Relaxed surfaces of C4Al4Si (P63mc)

Miller indices refer to the conventional cell with roughly a = 3.3 Å, c = 21.6 Å. A slab's termination, or an adsorbate's site, needn't be the most stable one. Unless it was free, the lattice is the bulk crystal's, which may come from another functional.

A (0001) slab (8 Al, 8 C and 2 Si atoms), relaxed in r2SCAN+rVV10 with the first 10 atoms held:
18
Lattice="3.2724 0 0 -1.6362 2.834 0 0 0 33.7458" pbc="T T F"
Al 0 1.889 11.217
C 0 1.889 13.174
Si 0 0 13.767
C 0 0 15.627
Al 0 1.889 15.953
Al 0 0 17.793
C 0 1.889 18.149
Al 0 1.889 20.056
C 0 0 21.069
Al 1.636 0.945 22.05
Al 0 0 7.039
C 1.636 0.945 7.286
Al 1.636 0.945 9.219
C 0 0 10.226
C 1.636 0.945 24
Si 0 0 24.605
C 0 0 26.474
Al 1.636 0.945 26.686

A (10-10) slab (32 Al, 32 C and 8 Si atoms), relaxed in r2SCAN+rVV10:
72
Lattice="3.2724 0 0 0 21.6659 0 0 0 24.3114" pbc="T T F"
C 0 18.724 6.925
Al 0 16.732 6.97
Al 0 20.581 7.189
Al 0 11.885 7.273
C 0 13.742 7.346
C 1.636 5.272 7.732
Al 1.636 7.28 7.737
C 1.636 16.252 7.838
Al 1.636 18.458 7.925
C 1.636 10.846 8.004
Si 1.636 14.35 7.991
C 1.636 21.55 8.058
Si 1.636 3.566 8.182
C 0 7.824 8.53
Al 0 5.589 8.732
Al 0 9.817 8.728
C 0 2.873 8.85
Al 0 0.874 8.869
Al 1.636 11.861 9.791
Al 1.636 16.562 9.792
C 1.636 18.712 9.886
Al 1.636 20.615 9.899
C 1.636 13.829 9.971
C 0 5.368 10.643
Al 0 7.529 10.562
C 0 10.794 10.718
Si 0 3.508 10.777
Si 0 14.385 10.811
C 0 16.251 10.792
Al 0 18.366 10.841
C 0 21.647 10.815
C 1.636 7.891 11.508
C 1.636 2.922 11.615
Al 1.636 5.733 11.621
Al 1.636 9.827 11.598
Al 1.636 0.939 11.733
Al 0 11.772 12.578
C 0 13.755 12.697
Al 0 16.566 12.69
Al 0 20.66 12.714
C 0 18.724 12.803
Si 1.636 3.552 13.501
C 1.636 5.418 13.52
Al 1.636 7.533 13.47
C 1.636 10.814 13.496
Si 1.636 14.341 13.534
C 1.636 21.627 13.593
C 1.636 16.201 13.669
Al 1.636 18.362 13.75
C 0 2.996 14.34
C 0 7.879 14.425
Al 0 9.782 14.412
Al 0 1.028 14.52
Al 0 5.729 14.519
Al 1.636 11.707 15.442
C 1.636 13.706 15.461
Al 1.636 16.422 15.58
Al 1.636 20.65 15.583
C 1.636 18.657 15.781
Si 0 14.399 16.129
C 0 0.013 16.308
Si 0 3.517 16.321
C 0 10.717 16.253
Al 0 7.625 16.387
C 0 5.419 16.473
C 0 16.105 16.58
Al 0 18.113 16.574
Al 1.636 1.052 17.038
C 1.636 2.909 16.965
Al 1.636 9.748 17.122
Al 1.636 5.899 17.341
C 1.636 7.891 17.386

A (21-30) slab (80 Al, 80 C and 20 Si atoms), relaxed in r2SCAN+rVV10:
180
Lattice="8.658 0 0 0 21.6659 0 0 0 24.2745" pbc="T T F"
C 0.756 18.646 6.791
Al 0.679 16.61 6.861
C 2.479 5.321 7.125
Al 0.82 20.547 7.141
Al 2.46 7.317 7.162
Al 0.81 11.862 7.294
C 0.702 13.75 7.255
C 2.558 16.204 7.267
Al 2.551 18.206 7.328
C 4.306 7.796 7.397
Al 4.369 5.736 7.515
C 2.425 10.785 7.532
Si 2.574 3.618 7.64
C 2.388 21.61 7.558
Al 4.012 9.715 7.669
Si 2.275 14.488 7.682
Al 3.972 0.982 7.841
C 4.183 2.867 7.83
C 6.209 18.674 7.935
Al 6.207 16.668 8.004
Al 6.333 20.538 8.198
C 7.944 5.345 8.259
Al 7.954 7.328 8.29
Al 6.373 11.887 8.305
C 6.31 13.751 8.318
C 8.06 16.243 8.27
Al 8.123 18.385 8.297
C 1.133 7.818 8.472
C 8.096 10.883 8.526
Si 8.061 14.351 8.453
C 8.068 21.505 8.505
Al 1.192 5.637 8.604
Si 8.062 3.637 8.691
Al 1.17 9.783 8.694
Al 1.156 0.933 8.752
C 1.154 2.948 8.772
Al 3.11 11.822 9.084
Al 3.163 16.533 9.144
C 3.151 18.679 9.1
Al 3.059 20.595 9.122
C 3.18 13.807 9.22
C 4.895 5.373 9.334
Al 4.876 7.558 9.296
Si 4.879 3.494 9.431
C 4.973 10.765 9.395
C 4.968 21.623 9.435
Si 5.05 14.365 9.512
C 5.024 16.239 9.452
Al 5.02 18.398 9.469
C 6.754 7.868 9.663
Al 6.852 9.804 9.74
Al 6.826 0.927 9.769
C 6.751 2.911 9.807
Al 6.715 5.691 9.777
Al 0.05 11.858 10.223
Al 0.015 16.552 10.15
C 0.039 18.69 10.175
Al 0.029 20.604 10.232
C 0.065 13.835 10.294
C 1.808 5.39 10.436
Al 1.788 7.524 10.393
Si 1.833 3.525 10.566
C 1.87 10.817 10.57
Si 1.89 14.376 10.625
C 1.892 16.237 10.574
Al 1.897 18.351 10.572
C 1.853 21.636 10.603
Al 3.676 5.736 10.813
C 3.654 7.901 10.767
Al 3.691 9.831 10.843
Al 3.679 0.95 10.899
C 3.678 2.936 10.883
Al 5.597 11.803 11.24
C 5.606 13.777 11.323
Al 5.613 16.573 11.266
C 5.612 18.741 11.305
Al 5.581 20.658 11.277
Al 7.372 7.557 11.524
Si 7.375 3.521 11.602
C 7.373 5.39 11.56
C 7.419 10.81 11.614
Si 7.471 14.371 11.65
C 7.409 21.647 11.642
C 7.468 16.243 11.652
Al 7.487 18.38 11.662
C 0.565 2.932 11.91
Al 0.584 5.736 11.901
C 0.583 7.898 11.868
Al 0.639 9.829 11.927
Al 0.609 0.947 11.969
Al 2.484 11.78 12.306
Al 2.453 20.661 12.348
C 2.527 13.765 12.364
Al 2.509 16.569 12.373
C 2.509 18.731 12.407
Si 4.279 3.538 12.625
C 4.282 5.41 12.623
Al 4.263 7.547 12.613
C 4.341 10.815 12.632
Si 4.375 14.354 12.673
C 4.377 16.223 12.715
C 4.331 21.643 12.66
Al 4.378 18.39 12.751
Al 6.153 0.97 13.035
C 6.144 2.944 12.952
Al 6.137 5.74 13.008
C 6.138 7.908 12.969
Al 6.169 9.825 12.997
Al 8.071 11.783 13.375
C 8.072 13.769 13.392
Al 8.059 20.663 13.431
Al 8.075 16.569 13.462
C 8.096 18.734 13.508
Si 1.202 3.543 13.65
C 1.2 5.404 13.701
Al 1.195 7.518 13.702
C 1.24 10.803 13.671
Si 1.259 14.358 13.709
C 1.222 21.65 13.705
C 1.284 16.223 13.838
Al 1.304 18.356 13.881
C 3.027 3.002 13.981
Al 3.063 9.771 14.043
Al 3.042 1.025 14.052
Al 3.077 5.719 14.124
C 3.053 7.857 14.1
Al 4.925 11.76 14.506
C 5 13.744 14.468
Al 5.035 16.524 14.497
Al 4.898 20.637 14.535
C 4.996 18.701 14.611
Si 6.701 3.532 14.762
C 6.726 5.406 14.823
Al 6.73 7.565 14.806
C 6.782 10.79 14.84
Si 6.872 14.327 14.844
C 6.856 16.206 14.94
C 6.778 21.598 14.88
Al 6.874 18.391 14.979
C 8.571 2.974 15.054
Al 8.587 5.7 15.131
Al 8.641 0.989 15.191
C 8.599 7.846 15.175
Al 0.034 9.762 15.153
Al 1.936 11.766 15.523
C 1.938 13.781 15.502
Si 3.688 14.47 15.584
Al 1.922 20.616 15.581
C 3.654 0.05 15.749
Al 1.9 16.47 15.671
Si 3.689 3.518 15.821
C 3.682 10.672 15.769
C 1.959 18.651 15.802
Al 5.377 1.054 15.97
C 5.44 2.918 15.956
C 3.69 5.41 16.004
Al 3.628 7.552 15.978
C 3.807 16.178 16.015
Al 3.796 18.161 15.984
Al 5.417 9.705 16.076
Al 5.544 5.835 16.27
C 5.541 7.841 16.339
Al 7.778 11.815 16.433
C 7.567 13.7 16.445
Si 0.817 3.655 16.592
Si 0.518 14.451 16.634
Al 7.738 20.548 16.605
C 0.704 10.777 16.717
C 0.667 21.618 16.743
Al 7.381 16.569 16.76
Al 0.541 7.373 16.946
C 7.444 18.629 16.878
Al 2.282 1.029 16.981
C 2.39 2.917 17.02
C 0.534 5.372 17.008
Al 2.272 9.714 17.133
C 0.613 16.154 17.15
Al 0.632 18.15 17.113
Al 2.413 5.777 17.414
C 2.337 7.813 17.483

A (20-21) slab (64 Al, 64 C and 16 Si atoms), relaxed in r2SCAN+rVV10 with the first 55 atoms held:
144
Lattice="3.2724 0 0 1.6362 43.4243 0 0 0 25.573" pbc="T T F"
C 3.272 10.418 10.667
Si 3.272 13.942 10.897
Al 1.636 0.526 10.966
C 3.272 15.798 11.018
C 1.636 2.479 11.094
Al 3.272 17.96 11.16
Al 1.636 33.079 11.202
Al 1.636 5.252 11.275
C 1.636 35.032 11.33
C 1.636 7.443 11.419
C 3.272 21.228 11.374
Al 1.636 9.346 11.543
Al 1.636 37.805 11.511
Si 3.272 24.752 11.604
C 3.272 26.608 11.725
C 1.636 39.996 11.654
Al 1.636 41.899 11.779
Al 3.272 28.769 11.867
C 3.272 32.038 12.081
Si 3.272 35.562 12.311
Al 1.636 22.146 12.38
C 3.272 37.418 12.432
C 1.636 24.099 12.508
Al 3.272 11.275 12.616
Al 3.272 39.579 12.574
C 3.272 13.227 12.744
Al 1.636 26.872 12.689
C 1.636 29.063 12.833
C 3.272 42.848 12.788
Al 3.272 16 12.925
Si 1.636 2.948 13.018
Al 1.636 30.966 12.957
C 1.636 4.803 13.139
C 3.272 18.191 13.068
Al 3.272 20.094 13.193
Al 1.636 6.965 13.281
C 1.636 10.234 13.495
Si 1.636 13.757 13.725
Al 3.272 0.341 13.794
C 1.636 15.613 13.846
C 3.272 2.294 13.922
Al 1.636 17.775 13.988
Al 3.272 32.894 14.03
Al 3.272 5.067 14.103
C 3.272 7.258 14.247
C 1.636 21.043 14.202
C 3.272 34.847 14.158
Al 3.272 37.62 14.339
Al 3.272 9.161 14.371
Si 1.636 24.567 14.432
C 3.272 39.811 14.482
C 1.636 26.423 14.553
Al 3.272 41.714 14.607
Al 1.636 28.585 14.695
C 1.636 31.853 14.909
Al 3.272 16.564 7.225
Al 3.272 11.658 7.281
C 3.272 18.557 7.303
C 1.636 5.118 7.386
C 3.272 13.515 7.417
Al 1.636 7.111 7.54
Si 1.636 3.375 7.691
Al 3.272 20.398 7.696
C 1.636 10.587 7.959
Si 1.636 14.093 8.091
C 1.636 16.007 8.052
Al 3.272 0.622 8.238
C 3.272 2.638 8.328
Al 1.636 18.225 8.279
Al 3.272 5.37 8.401
C 3.272 7.568 8.398
C 1.636 21.314 8.622
Al 3.272 9.536 8.656
Al 3.272 33.261 8.673
Al 3.272 38.192 8.66
C 3.272 40.168 8.735
C 1.636 26.765 8.808
C 3.272 35.126 8.789
Al 3.272 42.047 8.9
Al 1.636 28.759 8.973
Si 1.636 25.022 9.068
C 1.636 32.185 9.353
Al 3.272 22.257 9.501
Si 1.636 35.72 9.473
C 1.636 37.621 9.492
C 3.272 24.258 9.676
Al 1.636 39.845 9.708
Al 1.636 11.49 9.81
Al 3.272 27.021 9.835
C 3.272 29.188 9.84
C 1.636 13.447 10.027
Al 1.636 16.187 10.036
C 1.636 43.027 10.016
Al 3.272 31.147 10.072
C 1.636 18.354 10.238
Si 3.272 3.129 10.276
C 3.272 4.991 10.288
Al 3.272 7.155 10.407
Al 1.636 20.259 10.396
Si 1.636 35.38 15.056
Al 3.272 21.995 15.19
C 3.272 23.961 15.228
C 1.636 37.213 15.288
Al 1.636 11.027 15.486
Al 1.636 39.434 15.459
C 1.636 42.595 15.497
C 1.636 13.026 15.575
Al 3.272 26.684 15.581
C 3.272 28.854 15.659
Si 3.272 2.753 15.815
Al 1.636 15.784 15.775
Al 3.272 30.764 15.751
C 1.636 17.936 16.048
C 3.272 4.638 16.094
Al 1.636 19.911 16.058
Al 3.272 6.869 16.163
C 1.636 2.045 16.331
C 3.272 9.976 16.25
Si 3.272 13.705 16.281
Al 1.636 0.129 16.56
C 3.272 15.4 16.76
Al 3.272 17.398 16.852
C 3.272 20.85 16.903
Al 1.636 32.628 16.892
C 1.636 34.614 16.924
Al 1.636 5.102 16.986
Al 1.636 8.95 17.043
C 1.636 7.074 17.175
Si 3.272 24.348 17.229
Al 1.636 37.372 17.213
C 3.272 26.238 17.526
C 1.636 39.48 17.499
Al 3.272 28.483 17.586
C 3.272 31.571 17.647
Si 3.272 35.292 17.634
Al 1.636 41.498 17.647
Al 1.636 21.817 17.716
C 1.636 23.677 17.811
C 3.272 42.332 18.047
C 3.272 36.95 18.195
Al 3.272 38.972 18.292
Al 1.636 26.697 18.412
Al 1.636 30.554 18.446
C 1.636 28.677 18.596
